Relaxed structures from a DFT study of the reaction PH3(g) → PH2* + H* (dissociative adsorption) at two bonded surface atoms (bare Ge and bare Ge) on otherwise H-covered Si(110)

They can include metastable forms and reference structures, such as a clean host or a free molecule. Learned potentials proposed many of the starting structures, and made any amorphous part.

A slab (Ge2H25PSi58), relaxed in r2SCAN+rVV10 with the first 24 atoms held:
86
Lattice="11.5311 0 0 0 10.8716 0 0 0 25" pbc="T T F"
H 0 0.499 6
H 3.844 0.499 6
H 7.687 0.499 6
H 1.922 3.578 6
H 5.766 3.578 6
H 9.609 3.578 6
H 0 5.934 6
H 3.844 5.934 6
H 7.687 5.934 6
H 1.922 9.014 6
H 5.766 9.014 6
H 9.609 9.014 6
Si 0 1.359 7.217
Si 3.844 1.359 7.217
Si 7.687 1.359 7.217
Si 1.922 2.718 7.217
Si 5.766 2.718 7.217
Si 9.609 2.718 7.217
Si 0 6.795 7.217
Si 3.844 6.795 7.217
Si 7.687 6.795 7.217
Si 1.922 8.154 7.217
Si 5.766 8.154 7.217
Si 9.609 8.154 7.217
Si -0.001 0 9.129
Si 7.685 0.003 9.13
Si 1.924 4.077 9.13
Si 5.764 4.07 9.141
Si 9.608 4.076 9.129
Si 3.847 5.433 9.129
Si 7.685 5.431 9.128
Si 11.53 5.433 9.127
Si 1.921 9.515 9.129
Si 5.767 9.514 9.128
Si 9.606 9.518 9.127
Si 3.844 10.87 9.129
Si 3.852 1.362 11.047
Si 7.678 1.359 11.049
Si 11.527 1.363 11.045
Si 1.922 2.714 11.049
Si 9.601 2.716 11.047
Si 3.846 6.79 11.05
Si 7.694 6.79 11.044
Si 11.523 6.802 11.038
Si 1.923 8.148 11.042
Si 5.771 8.143 11.038
Si 9.604 8.162 11.046
Si 5.769 2.734 11.084
Si 1.916 4.105 12.947
Si 11.511 5.436 12.948
Si 3.854 10.821 12.939
Si 7.684 0.03 12.987
Si 11.525 0 12.961
Si 5.776 4.042 13.046
Si 9.599 4.07 12.97
Si 3.868 5.423 12.963
Si 7.674 5.429 12.96
Si 1.908 9.507 12.963
Si 5.792 9.501 12.955
Si 9.596 9.524 12.966
Ge 3.971 1.587 14.683
Si 7.615 1.425 14.877
Si 11.518 1.366 14.869
Si 1.88 2.737 14.853
Si 9.588 2.693 14.877
Si 3.836 6.792 14.872
Si 7.694 6.793 14.875
Si 11.51 6.79 14.862
Si 1.904 8.12 14.855
Si 5.765 8.125 14.86
Si 9.603 8.152 14.871
Ge 5.862 3.063 15.281
H 0.029 0.498 16.09
H 7.702 0.503 16.062
H 1.939 3.579 16.089
H 9.621 3.577 16.085
H 3.828 5.941 16.101
H 7.7 5.936 16.099
H 11.517 5.918 16.078
H 1.87 8.984 16.079
H 5.762 9.007 16.075
H 9.615 9.014 16.093
P 3.999 0.509 16.828
H 3.303 10.224 17.241
H 5.304 0.22 17.264
H 3.587 1.439 17.801

A slab (Ge2H25PSi58), relaxed in r2SCAN+rVV10 with the first 24 atoms held:
86
Lattice="11.5311 0 0 0 10.8716 0 0 0 25" pbc="T T F"
H 0 0.499 6
H 3.844 0.499 6
H 7.687 0.499 6
H 1.922 3.578 6
H 5.766 3.578 6
H 9.609 3.578 6
H 0 5.934 6
H 3.844 5.934 6
H 7.687 5.934 6
H 1.922 9.014 6
H 5.766 9.014 6
H 9.609 9.014 6
Si 0 1.359 7.217
Si 3.844 1.359 7.217
Si 7.687 1.359 7.217
Si 1.922 2.718 7.217
Si 5.766 2.718 7.217
Si 9.609 2.718 7.217
Si 0 6.795 7.217
Si 3.844 6.795 7.217
Si 7.687 6.795 7.217
Si 1.922 8.154 7.217
Si 5.766 8.154 7.217
Si 9.609 8.154 7.217
Si 0.002 0.001 9.129
Si 3.844 0.008 9.142
Si 1.924 4.073 9.131
Si 5.764 4.078 9.131
Si 9.609 4.079 9.128
Si 0.004 5.431 9.127
Si 3.841 5.434 9.128
Si 7.686 5.434 9.129
Si 1.925 9.517 9.128
Si 5.761 9.515 9.129
Si 9.611 9.516 9.127
Si 7.685 10.87 9.129
Si 0.005 1.362 11.046
Si 7.686 1.362 11.046
Si 9.611 2.715 11.043
Si 0.008 6.786 11.046
Si 3.838 6.8 11.041
Si 7.685 6.803 11.041
Si 9.619 8.143 11.035
Si 1.919 8.16 11.047
Si 3.839 1.346 11.084
Si 1.928 2.719 11.052
Si 5.756 2.715 11.051
Si 5.759 8.158 11.05
Si 5.762 4.124 12.949
Si 9.629 9.504 12.946
Si 7.693 10.83 12.934
Si 0.005 0.008 12.967
Si 1.925 4.045 12.992
Si 9.615 4.078 12.958
Si 0.014 5.424 12.966
Si 3.819 5.443 12.963
Si 7.702 5.444 12.961
Si 1.935 9.531 12.957
Si 5.73 9.528 12.961
Si 3.832 0.052 13.054
Ge 5.652 2.491 14.705
Si 7.737 1.316 14.838
Si 0.022 1.382 14.876
Si 1.99 2.656 14.888
Si 9.62 2.703 14.859
Si 0.002 6.798 14.87
Si 3.826 6.832 14.859
Si 7.688 6.832 14.852
Si 1.903 8.168 14.868
Si 5.759 8.16 14.871
Si 9.622 8.154 14.865
Ge 3.751 1.03 15.3
H 7.696 0.475 16.076
H 11.51 0.496 16.082
H 1.892 3.579 16.069
H 9.576 3.57 16.082
H 11.53 5.937 16.094
H 3.803 5.961 16.079
H 7.7 5.966 16.077
H 1.898 9.021 16.095
H 5.775 9.011 16.1
H 9.615 9.028 16.078
P 5.975 3.584 16.819
H 7.261 4.002 17.216
H 5.191 4.686 17.212
H 5.663 2.652 17.827

A slab (Ge2H25PSi58), relaxed in r2SCAN+rVV10 with the first 24 atoms held:
86
Lattice="11.5311 0 0 0 10.8716 0 0 0 25" pbc="T T F"
H 0 0.499 6
H 3.844 0.499 6
H 7.687 0.499 6
H 1.922 3.578 6
H 5.766 3.578 6
H 9.609 3.578 6
H 0 5.934 6
H 3.844 5.934 6
H 7.687 5.934 6
H 1.922 9.014 6
H 5.766 9.014 6
H 9.609 9.014 6
Si 0 1.359 7.217
Si 3.844 1.359 7.217
Si 7.687 1.359 7.217
Si 1.922 2.718 7.217
Si 5.766 2.718 7.217
Si 9.609 2.718 7.217
Si 0 6.795 7.217
Si 3.844 6.795 7.217
Si 7.687 6.795 7.217
Si 1.922 8.154 7.217
Si 5.766 8.154 7.217
Si 9.609 8.154 7.217
Si 3.841 0.004 9.14
Si 11.529 -0.001 9.13
Si 1.925 4.072 9.131
Si 5.766 4.086 9.122
Si 9.613 4.08 9.13
Si 0.009 5.435 9.132
Si 3.839 5.437 9.129
Si 7.69 5.436 9.13
Si 1.92 9.516 9.13
Si 5.76 9.513 9.131
Si 9.608 9.511 9.129
Si 7.684 10.868 9.125
Si 0.003 1.358 11.048
Si 7.687 1.357 11.041
Si 5.758 2.711 11.031
Si 9.61 2.714 11.043
Si 3.83 6.802 11.043
Si 9.613 8.136 11.037
Si 5.756 8.152 11.049
Si 3.843 1.351 11.077
Si 1.925 2.717 11.053
Si 0.009 6.792 11.054
Si 7.677 6.792 11.051
Si 1.923 8.177 11.062
Si 5.733 4.11 12.946
Si 9.642 9.494 12.947
Si 7.706 10.821 12.924
Si 0.007 0.012 12.975
Si 1.909 4.05 12.987
Si 9.6 4.071 12.961
Si -0.001 5.426 12.971
Si 3.804 5.446 12.961
Si 7.687 5.429 12.974
Si 5.759 9.506 12.971
Si 1.951 9.551 12.988
Si 3.888 0.062 13.053
Ge 5.55 2.35 14.547
Si 7.676 1.315 14.831
Si 11.5 1.389 14.881
Si 1.929 2.673 14.888
Si 9.562 2.706 14.868
Si 0.006 6.803 14.874
Si 3.835 6.809 14.874
Si 7.697 6.81 14.874
Si 5.767 8.14 14.885
Si 9.62 8.148 14.867
Si 1.92 8.16 14.883
Ge 3.691 1.049 15.347
H 7.621 0.452 16.049
H 11.486 0.5 16.084
H 1.849 3.586 16.074
H 9.518 3.57 16.087
H 0.01 5.941 16.095
H 3.82 5.918 16.075
H 7.733 5.945 16.093
H 1.906 9.005 16.115
H 5.773 9.008 16.102
H 9.611 9.029 16.074
H 6.187 3.862 16.312
P 6.281 3.967 17.737
H 5.58 5.202 17.743
H 5.096 3.21 17.938
